Relaxed structures from a DFT study of the aqueous cleavage of the Ge-O bond of Ge(OH)3-OGeH3 (a cluster model of GeO2) by acid hydrolysis with H3O⁺; 3 further explicit waters

They can include metastable forms and fragments. Learned potentials proposed many of the starting structures.

The reactants' complex (2 Ge, 15 H and 8 O atoms, charge +1, singlet), relaxed in B3LYP-D4 in a continuum of water:
25
pbc="F F F"
O 0.009 -1.815 -1.506
Ge -0.331 -1.745 0.251
O -0.45 -3.34 1.012
O -1.883 -1.001 0.613
O 1.045 -0.818 0.877
Ge 2.106 -1.179 2.349
O -2.198 1.31 -0.817
O -0.652 2.796 0.864
O 1.247 1.501 -0.23
O 0.028 0.78 -2.397
H -0.642 -2.354 -1.986
H 0.36 -3.867 0.909
H -2.039 -0.166 0.099
H 1.167 -1.236 3.56
H 2.799 -2.515 2.061
H 3.056 0.021 2.361
H 0.056 -0.2 -2.277
H -3.057 1.505 -1.221
H -1.558 1.21 -1.558
H -0.659 3.749 0.683
H -1.369 2.408 0.304
H 1.233 0.6 0.249
H 0.538 2.089 0.245
H 0.858 1.301 -1.15
H 0.337 0.967 -3.297

The products' complex (2 Ge, 15 H and 8 O atoms, charge +1, singlet), relaxed in B3LYP-D4 in a continuum of water:
25
pbc="F F F"
O 1.343 -1.01 -2.026
Ge 0.803 -1.82 -0.532
O 1.259 -3.532 -0.491
O 1.676 -1.116 0.816
O 0.255 0.895 1.967
Ge -1.326 0.246 2.702
O -0.028 2.192 -0.253
O -1.89 0.839 -1.354
O -0.968 -1.589 -0.495
O 2.013 1.62 -1.674
H 0.811 -1.232 -2.808
H 0.876 -4.042 -1.224
H 1.193 -0.357 1.235
H -2.415 0.775 1.766
H -1.39 0.818 4.122
H -1.185 -1.279 2.655
H 0.807 2.008 -0.831
H -0.813 1.695 -0.704
H 0.113 1.73 0.644
H -2.765 1.026 -0.982
H -1.657 -0.071 -1.046
H -1.38 -1.936 0.315
H 0.803 1.36 2.62
H 2.041 2.101 -2.516
H 1.827 0.678 -1.908

An intermediate (2 Ge, 15 H and 8 O atoms, charge +1, singlet), relaxed in B3LYP-D4 in a continuum of water:
25
pbc="F F F"
O 1.005 -0.55 1.577
Ge -0.274 -0.271 0.381
O -0.144 -1.052 -1.226
O -1.79 0.583 0.771
O 0.65 1.289 -0.219
Ge 2.362 1.896 0.245
O 0.289 -2.96 2.87
O -1.311 -1.968 1.022
O -1.209 0.359 -3.357
O -0.525 2.61 -2.049
H 0.896 -1.368 2.106
H -0.549 -1.934 -1.217
H 0.018 -2.978 3.802
H 2.518 3.103 -0.683
H 2.272 2.254 1.728
H 3.299 0.732 -0.073
H 0.171 1.852 -0.942
H 0.746 -3.803 2.712
H -1.706 1.538 0.616
H -0.844 -2.471 1.75
H -2.207 -1.763 1.342
H -0.812 -0.21 -2.656
H -0.682 0.189 -4.153
H -1.323 3.055 -1.723
H -0.848 1.865 -2.624

An intermediate (2 Ge, 15 H and 8 O atoms, charge +1, singlet), relaxed in B3LYP-D4 in a continuum of water:
25
pbc="F F F"
O -1.787 1.322 1.338
Ge -0.6 0.373 0.391
O -1.195 -0.693 -0.931
O 1.148 0.789 0.446
O -0.855 1.968 -0.935
Ge -1.443 3.706 -0.55
O -0.342 -1.012 1.599
O 1.275 -2.787 0.767
O 3.123 -1.085 0.263
O 0.091 -3.032 -1.495
H -1.877 0.966 2.236
H -1.516 -0.19 -1.697
H 1.338 1.595 -0.06
H -1.063 4.471 -1.822
H -2.949 3.57 -0.331
H -0.656 4.132 0.69
H -0.354 1.909 -1.766
H -1.18 -1.42 1.869
H 0.603 -2.113 1.178
H 0.859 -3.006 -0.146
H 2.102 -2.209 0.577
H 3.777 -0.961 0.969
H 2.495 -0.323 0.341
H -0.547 -3.76 -1.557
H -0.449 -2.21 -1.373
